Relaxed structures from a DFT study of Al at the Σ13 (431)[-111] symmetric tilt grain boundary in fcc Cu

They can include metastable forms and reference structures, such as a clean host or a free molecule. Learned potentials proposed many of the starting structures, and made any amorphous part.

A bicrystal and its third vector (AlCu203), relaxed in r2SCAN:
204
Lattice="8.2576 5.2632 -0.0021 -2.0644 10.5264 -0.0013 -0.0039 -0.0038 24.437" pbc="T T T"
Cu -0.004 1.454 0.002
Cu 4.104 2.832 0
Cu 1.8 4.195 0
Cu 4.056 5.261 -0.001
Cu 2.061 6.717 0.002
Cu -0.025 8.097 0.002
Cu 6.169 8.097 0
Cu 3.866 9.459 0.001
Cu -0.075 10.526 -0.002
Cu 6.119 10.527 -0.001
Cu 4.125 11.98 -0.002
Cu 5.929 14.722 0.001
Cu 0.02 5.764 1.17
Cu 6.214 5.763 1.168
Cu 2.083 11.027 1.166
Cu 2.093 2.027 1.322
Cu 4.158 7.289 1.322
Cu 6.222 12.554 1.322
Cu -0.042 3.347 1.596
Cu 2.021 8.61 1.595
Cu 4.086 13.873 1.591
Cu 4.134 4.702 2.217
Cu 0.003 9.965 2.217
Cu 6.199 9.965 2.216
Cu 0.053 0.901 2.398
Cu 2.117 6.164 2.398
Cu 4.182 11.426 2.393
Cu 0.013 7.599 2.758
Cu 6.208 7.598 2.757
Cu 2.078 12.862 2.754
Cu 2.033 3.756 3.075
Cu 4.097 9.019 3.073
Cu 6.161 14.283 3.074
Cu 0.018 5.148 3.52
Cu 6.212 5.147 3.518
Cu 2.082 10.411 3.518
Cu 2.084 1.337 3.808
Cu 4.148 6.6 3.811
Cu 6.213 11.864 3.808
Cu 0.001 2.731 4.145
Cu 2.065 7.994 4.143
Cu 4.13 13.257 4.138
Cu 4.116 4.135 4.569
Cu -0.013 9.4 4.571
Cu 6.181 9.399 4.57
Cu 0.013 0.306 4.87
Cu 2.076 5.569 4.872
Cu 4.141 10.831 4.866
Cu 0.01 6.987 5.219
Cu 6.204 6.985 5.219
Cu 2.075 12.248 5.215
Cu 2.053 3.136 5.575
Cu 4.118 8.399 5.575
Cu 6.182 13.664 5.574
Cu -0.006 4.545 5.945
Cu 6.188 4.543 5.94
Cu 2.06 9.807 5.941
Cu 4.129 5.979 6.27
Cu 0.002 11.245 6.268
Cu 6.193 11.245 6.268
Cu 0.006 2.126 6.636
Cu 2.071 7.389 6.635
Cu 4.134 12.651 6.629
Cu 4.112 3.537 6.989
Cu -0.014 8.804 6.992
Cu 6.179 8.801 6.992
Cu 2.048 4.954 7.342
Cu 4.114 10.219 7.341
Cu 6.179 15.485 7.339
Cu 0.008 6.39 7.644
Cu 6.202 6.388 7.642
Cu 2.075 11.65 7.642
Cu 2.056 2.53 8.067
Cu 4.124 7.792 8.064
Cu 6.186 13.06 8.058
Cu -0.025 3.925 8.407
Cu 2.043 9.189 8.402
Cu 4.103 14.45 8.396
Cu 4.107 5.373 8.694
Cu -0.022 10.642 8.694
Cu 6.174 10.639 8.69
Cu 0.025 1.507 9.14
Cu 2.093 6.766 9.133
Cu 4.156 12.031 9.132
Cu 4.102 2.926 9.45
Cu -0.019 8.191 9.448
Cu 6.174 8.188 9.456
Cu 2.004 4.358 9.819
Cu 4.071 9.616 9.812
Cu 6.131 14.89 9.808
Cu -0.005 5.827 10.004
Cu 6.183 5.82 9.998
Cu 2.052 11.083 9.999
Cu 2.095 1.911 10.621
Cu 4.166 7.174 10.612
Cu 6.229 12.45 10.594
Cu -0.04 3.236 10.895
Cu 2.019 8.489 10.887
Cu 4.085 13.776 10.881
Cu 4.095 4.759 11.048
Cu -0.048 10.018 11.047
Cu 6.167 10.03 11.046
Cu 0.244 1.064 12.208
Cu 2.056 3.804 12.218
Cu 0.072 5.262 12.223
Cu 6.238 5.275 12.221
Cu 2.326 6.33 12.208
Cu 0.011 7.692 12.216
Cu 6.206 7.698 12.214
Cu 4.105 9.054 12.218
Cu 2.085 10.508 12.223
Al 4.353 11.581 12.208
Cu 2.073 12.95 12.214
Cu 6.174 14.333 12.218
Cu 4.09 4.755 13.389
Cu -0.053 10.013 13.393
Cu 6.162 10.026 13.39
Cu -0.044 3.23 13.542
Cu 2.015 8.482 13.551
Cu 4.082 13.77 13.551
Cu 2.089 1.906 13.811
Cu 4.16 7.169 13.819
Cu 6.224 12.445 13.838
Cu -0.014 5.82 14.442
Cu 6.174 5.814 14.445
Cu 2.043 11.077 14.439
Cu 1.996 4.352 14.618
Cu 4.064 9.611 14.623
Cu 6.124 14.884 14.628
Cu 4.096 2.921 14.985
Cu -0.024 8.185 14.99
Cu 6.167 8.183 14.978
Cu 0.018 1.502 15.3
Cu 2.086 6.76 15.307
Cu 4.149 12.026 15.3
Cu 4.098 5.368 15.743
Cu -0.031 10.636 15.74
Cu 6.166 10.633 15.746
Cu -0.033 3.919 16.034
Cu 2.036 9.182 16.038
Cu 4.095 14.443 16.038
Cu 2.049 2.524 16.368
Cu 4.117 7.787 16.37
Cu 6.179 13.054 16.376
Cu 0 6.384 16.798
Cu 6.194 6.383 16.797
Cu 2.067 11.645 16.793
Cu 2.039 4.948 17.094
Cu 4.106 10.214 17.094
Cu 6.17 15.479 17.097
Cu 4.105 3.531 17.446
Cu -0.022 8.798 17.448
Cu 6.171 8.795 17.444
Cu -0.001 2.12 17.805
Cu 2.064 7.383 17.805
Cu 4.127 12.645 17.804
Cu 4.121 5.973 18.166
Cu -0.006 11.239 18.165
Cu 6.185 11.239 18.168
Cu -0.014 4.539 18.496
Cu 6.18 4.537 18.496
Cu 2.052 9.801 18.499
Cu 2.045 3.13 18.861
Cu 4.11 8.394 18.86
Cu 6.174 13.658 18.861
Cu 0.003 6.981 19.221
Cu 6.196 6.979 19.218
Cu 2.068 12.243 19.218
Cu 0.005 0.3 19.57
Cu 2.068 5.563 19.568
Cu 4.133 10.825 19.567
Cu 4.108 4.129 19.867
Cu -0.021 9.394 19.869
Cu 6.173 9.394 19.865
Cu -0.007 2.725 20.295
Cu 2.057 7.988 20.296
Cu 4.122 13.251 20.295
Cu 2.077 1.331 20.628
Cu 4.14 6.594 20.625
Cu 6.205 11.859 20.627
Cu 0.011 5.142 20.92
Cu 6.204 5.141 20.918
Cu 2.075 10.405 20.922
Cu 2.025 3.75 21.361
Cu 4.09 9.013 21.363
Cu 6.153 14.277 21.362
Cu 0.006 7.593 21.682
Cu 6.2 7.593 21.679
Cu 2.071 12.856 21.68
Cu 0.045 0.895 22.042
Cu 2.109 6.158 22.042
Cu 4.174 11.421 22.04
Cu 4.126 4.696 22.219
Cu -0.004 9.958 22.222
Cu 6.191 9.959 22.219
Cu -0.05 3.34 22.844
Cu 2.014 8.604 22.845
Cu 4.079 13.867 22.843
Cu 2.085 2.02 23.114
Cu 4.151 7.283 23.114
Cu 6.215 12.548 23.114
Cu 0.012 5.758 23.27
Cu 6.206 5.757 23.268
Cu 2.076 11.02 23.267

A bicrystal and its third vector (Cu204), relaxed in r2SCAN:
204
Lattice="8.2576 5.2632 0 -2.0644 10.5264 0 0 0 24.4102" pbc="T T T"
Cu -0.008 1.458 0
Cu 4.102 2.838 0
Cu 1.798 4.199 0
Cu 4.05 5.267 0
Cu 2.056 6.722 0
Cu -0.026 8.102 0
Cu 6.167 8.102 0
Cu 3.863 9.463 0
Cu -0.078 10.53 0
Cu 6.115 10.53 0
Cu 4.121 11.985 0
Cu 5.927 14.726 0
Cu 0.017 5.766 1.168
Cu 6.21 5.766 1.168
Cu 2.082 11.029 1.168
Cu 2.092 2.031 1.321
Cu 4.156 7.295 1.321
Cu 6.221 12.558 1.321
Cu -0.043 3.35 1.594
Cu 2.022 8.613 1.594
Cu 4.086 13.876 1.594
Cu 4.133 4.703 2.216
Cu 0.004 9.966 2.216
Cu 6.197 9.966 2.216
Cu 0.053 0.901 2.394
Cu 2.117 6.165 2.394
Cu 4.181 11.428 2.394
Cu 0.014 7.6 2.755
Cu 6.207 7.6 2.755
Cu 2.078 12.864 2.755
Cu 2.032 3.758 3.074
Cu 4.097 9.021 3.074
Cu 6.161 14.284 3.074
Cu 0.018 5.15 3.517
Cu 6.212 5.15 3.517
Cu 2.083 10.413 3.517
Cu 2.085 1.338 3.807
Cu 4.149 6.602 3.807
Cu 6.213 11.865 3.807
Cu 0.002 2.731 4.14
Cu 2.066 7.995 4.14
Cu 4.131 13.258 4.14
Cu 4.117 4.137 4.569
Cu -0.011 9.4 4.569
Cu 6.182 9.4 4.569
Cu 0.013 0.307 4.867
Cu 2.077 5.57 4.867
Cu 4.142 10.833 4.867
Cu 0.012 6.987 5.216
Cu 6.205 6.987 5.216
Cu 2.076 12.25 5.216
Cu 2.055 3.137 5.574
Cu 4.12 8.4 5.574
Cu 6.184 13.664 5.574
Cu -0.003 4.544 5.939
Cu 6.191 4.544 5.939
Cu 2.062 9.807 5.939
Cu 4.131 5.982 6.266
Cu 0.003 11.245 6.266
Cu 6.196 11.245 6.266
Cu 0.009 2.126 6.631
Cu 2.074 7.389 6.631
Cu 4.138 12.653 6.631
Cu 4.117 3.539 6.989
Cu -0.012 8.803 6.989
Cu 6.181 8.803 6.989
Cu 2.051 4.956 7.338
Cu 4.116 10.219 7.338
Cu 6.18 15.483 7.338
Cu 0.011 6.389 7.636
Cu 6.205 6.389 7.636
Cu 2.076 11.653 7.636
Cu 2.063 2.532 8.065
Cu 4.127 7.795 8.065
Cu 6.191 13.058 8.065
Cu -0.02 3.925 8.398
Cu 2.044 9.188 8.398
Cu 4.109 14.451 8.398
Cu 4.11 5.377 8.688
Cu -0.018 10.64 8.688
Cu 6.175 10.64 8.688
Cu 0.032 1.505 9.131
Cu 2.096 6.769 9.131
Cu 4.161 12.032 9.131
Cu 4.115 2.926 9.45
Cu -0.014 8.189 9.45
Cu 6.179 8.189 9.45
Cu 2.012 4.362 9.811
Cu 4.076 9.625 9.811
Cu 6.141 14.888 9.811
Cu -0.004 5.824 9.99
Cu 6.189 5.824 9.99
Cu 2.06 11.087 9.99
Cu 2.107 1.914 10.611
Cu 4.172 7.177 10.611
Cu 6.236 12.44 10.611
Cu -0.028 3.232 10.884
Cu 2.037 8.495 10.884
Cu 4.101 13.758 10.884
Cu 4.112 4.761 11.037
Cu -0.017 10.024 11.037
Cu 6.176 10.024 11.037
Cu 0.266 1.064 12.205
Cu 2.072 3.805 12.205
Cu 0.078 5.259 12.205
Cu 6.272 5.259 12.205
Cu 2.33 6.327 12.205
Cu 0.026 7.688 12.205
Cu 6.22 7.688 12.205
Cu 4.137 9.068 12.205
Cu 2.143 10.522 12.205
Cu 4.395 11.59 12.205
Cu 2.091 12.951 12.205
Cu 6.201 14.331 12.205
Cu 4.112 4.761 13.373
Cu -0.017 10.024 13.373
Cu 6.176 10.024 13.373
Cu -0.028 3.232 13.526
Cu 2.037 8.495 13.526
Cu 4.101 13.758 13.526
Cu 2.107 1.914 13.799
Cu 4.172 7.177 13.799
Cu 6.236 12.44 13.799
Cu -0.004 5.824 14.421
Cu 6.189 5.824 14.421
Cu 2.06 11.087 14.421
Cu 2.012 4.362 14.599
Cu 4.076 9.625 14.599
Cu 6.141 14.888 14.599
Cu 4.115 2.926 14.96
Cu -0.014 8.189 14.96
Cu 6.179 8.189 14.96
Cu 0.032 1.505 15.279
Cu 2.096 6.769 15.279
Cu 4.161 12.032 15.279
Cu 4.11 5.377 15.722
Cu -0.018 10.64 15.722
Cu 6.175 10.64 15.722
Cu -0.02 3.925 16.012
Cu 2.044 9.188 16.012
Cu 4.109 14.451 16.012
Cu 2.063 2.532 16.346
Cu 4.127 7.795 16.346
Cu 6.191 13.058 16.346
Cu 0.011 6.389 16.774
Cu 6.205 6.389 16.774
Cu 2.076 11.653 16.774
Cu 2.051 4.956 17.072
Cu 4.116 10.219 17.072
Cu 6.18 15.483 17.072
Cu 4.117 3.539 17.421
Cu -0.012 8.803 17.421
Cu 6.181 8.803 17.421
Cu 0.009 2.126 17.779
Cu 2.074 7.389 17.779
Cu 4.138 12.653 17.779
Cu 4.131 5.982 18.144
Cu 0.003 11.245 18.144
Cu 6.196 11.245 18.144
Cu -0.003 4.544 18.471
Cu 6.191 4.544 18.471
Cu 2.062 9.807 18.471
Cu 2.055 3.137 18.837
Cu 4.12 8.4 18.837
Cu 6.184 13.664 18.837
Cu 0.012 6.987 19.194
Cu 6.205 6.987 19.194
Cu 2.076 12.25 19.194
Cu 0.013 0.307 19.543
Cu 2.077 5.57 19.543
Cu 4.142 10.833 19.543
Cu 4.117 4.137 19.842
Cu -0.011 9.4 19.842
Cu 6.182 9.4 19.842
Cu 0.002 2.731 20.27
Cu 2.066 7.995 20.27
Cu 4.131 13.258 20.27
Cu 2.085 1.338 20.603
Cu 4.149 6.602 20.603
Cu 6.213 11.865 20.603
Cu 0.018 5.15 20.894
Cu 6.212 5.15 20.894
Cu 2.083 10.413 20.894
Cu 2.032 3.758 21.336
Cu 4.097 9.021 21.336
Cu 6.161 14.284 21.336
Cu 0.014 7.6 21.655
Cu 6.207 7.6 21.655
Cu 2.078 12.864 21.655
Cu 0.053 0.901 22.016
Cu 2.117 6.165 22.016
Cu 4.181 11.428 22.016
Cu 4.133 4.703 22.195
Cu 0.004 9.966 22.195
Cu 6.197 9.966 22.195
Cu -0.043 3.35 22.816
Cu 2.022 8.613 22.816
Cu 4.086 13.876 22.816
Cu 2.092 2.031 23.089
Cu 4.156 7.295 23.089
Cu 6.221 12.558 23.089
Cu 0.017 5.766 23.242
Cu 6.21 5.766 23.242
Cu 2.082 11.029 23.242

A bicrystal and its third vector (AlCu67), relaxed in r2SCAN:
68
Lattice="6.1932 0 -0.0007 2.0644 5.2632 -0.001 -0.0028 -0.0034 24.4814" pbc="T T T"
Cu 1.982 0.011 -0.002
Cu 6.185 1.464 0
Cu 4.102 2.846 0.004
Cu 1.796 4.204 0.007
Cu 4.142 0.506 1.168
Cu 2.091 2.035 1.323
Cu 6.15 3.352 1.597
Cu 4.128 4.702 2.212
Cu 6.243 0.902 2.394
Cu 4.142 2.338 2.757
Cu 2.031 3.759 3.077
Cu 6.209 5.149 3.518
Cu 2.083 1.337 3.807
Cu 6.194 2.731 4.14
Cu 4.117 4.138 4.57
Cu 6.206 0.308 4.87
Cu 4.139 1.722 5.218
Cu 2.054 3.137 5.574
Cu 6.191 4.543 5.943
Cu 2.068 0.717 6.271
Cu 6.202 2.126 6.633
Cu 4.118 3.538 6.992
Cu 2.054 4.955 7.344
Cu 4.144 1.122 7.647
Cu 2.063 2.53 8.059
Cu 6.176 3.924 8.404
Cu 2.053 0.108 8.699
Cu 6.229 1.502 9.134
Cu 4.111 2.924 9.449
Cu 2.01 4.349 9.816
Cu 4.13 0.556 10.013
Cu 2.105 1.912 10.602
Cu 6.147 3.237 10.889
Cu 4.087 4.753 11.061
Al 6.431 1.06 12.238
Cu 4.145 2.428 12.241
Cu 2.038 3.785 12.241
Cu 6.22 5.256 12.241
Cu 4.086 4.753 13.42
Cu 6.146 3.236 13.592
Cu 2.103 1.912 13.879
Cu 4.127 0.555 14.47
Cu 2.007 4.35 14.666
Cu 4.109 2.924 15.033
Cu 6.225 1.502 15.348
Cu 2.05 0.108 15.783
Cu 6.174 3.924 16.077
Cu 2.06 2.529 16.422
Cu 4.141 1.122 16.835
Cu 2.051 4.955 17.138
Cu 4.115 3.537 17.489
Cu 6.199 2.126 17.849
Cu 2.066 0.716 18.21
Cu 6.188 4.542 18.538
Cu 2.051 3.136 18.907
Cu 4.137 1.722 19.264
Cu 6.203 0.307 19.611
Cu 4.114 4.136 19.911
Cu 6.191 2.73 20.342
Cu 2.08 1.337 20.674
Cu 6.207 5.148 20.963
Cu 2.028 3.757 21.405
Cu 4.139 2.337 21.726
Cu 6.24 0.901 22.087
Cu 4.127 4.701 22.265
Cu 6.146 3.349 22.889
Cu 2.088 2.033 23.16
Cu 4.139 0.503 23.313

A bicrystal and its third vector (Cu68), relaxed in r2SCAN:
68
Lattice="6.1932 0 0 2.0644 5.2632 0 0 0 24.4149" pbc="T T T"
Cu 1.974 0.014 0
Cu 6.177 1.468 0
Cu 4.097 2.848 0
Cu 1.79 4.206 0
Cu 4.138 0.509 1.168
Cu 2.088 2.039 1.321
Cu 6.147 3.354 1.597
Cu 4.128 4.705 2.215
Cu 6.242 0.903 2.393
Cu 4.14 2.34 2.756
Cu 2.03 3.76 3.076
Cu 6.209 5.151 3.517
Cu 2.082 1.339 3.807
Cu 6.194 2.732 4.141
Cu 4.116 4.138 4.57
Cu 6.205 0.308 4.868
Cu 4.14 1.724 5.217
Cu 2.055 3.137 5.575
Cu 6.191 4.545 5.94
Cu 2.067 0.719 6.268
Cu 6.203 2.126 6.633
Cu 4.118 3.539 6.991
Cu 2.052 4.956 7.34
Cu 4.141 1.125 7.638
Cu 2.064 2.531 8.067
Cu 6.175 3.924 8.4
Cu 2.049 0.112 8.69
Cu 6.228 1.503 9.131
Cu 4.118 2.923 9.451
Cu 2.016 4.361 9.815
Cu 4.129 0.558 9.993
Cu 2.11 1.909 10.61
Cu 6.17 3.225 10.886
Cu 4.119 4.754 11.04
Cu 6.468 1.057 12.207
Cu 4.161 2.415 12.207
Cu 2.081 3.795 12.207
Cu 6.284 5.25 12.207
Cu 4.119 4.754 13.375
Cu 6.17 3.225 13.529
Cu 2.11 1.909 13.804
Cu 4.129 0.558 14.422
Cu 2.016 4.361 14.6
Cu 4.118 2.923 14.964
Cu 6.228 1.503 15.284
Cu 2.049 0.112 15.725
Cu 6.175 3.924 16.015
Cu 2.064 2.531 16.348
Cu 4.141 1.125 16.777
Cu 2.052 4.956 17.075
Cu 4.118 3.539 17.424
Cu 6.203 2.126 17.782
Cu 2.067 0.719 18.147
Cu 6.191 4.545 18.475
Cu 2.055 3.137 18.84
Cu 4.14 1.724 19.198
Cu 6.205 0.308 19.547
Cu 4.116 4.138 19.845
Cu 6.194 2.732 20.274
Cu 2.082 1.339 20.608
Cu 6.209 5.151 20.898
Cu 2.03 3.76 21.339
Cu 4.14 2.34 21.659
Cu 6.242 0.903 22.022
Cu 4.128 4.705 22.2
Cu 6.147 3.354 22.818
Cu 2.088 2.039 23.094
Cu 4.138 0.509 23.247
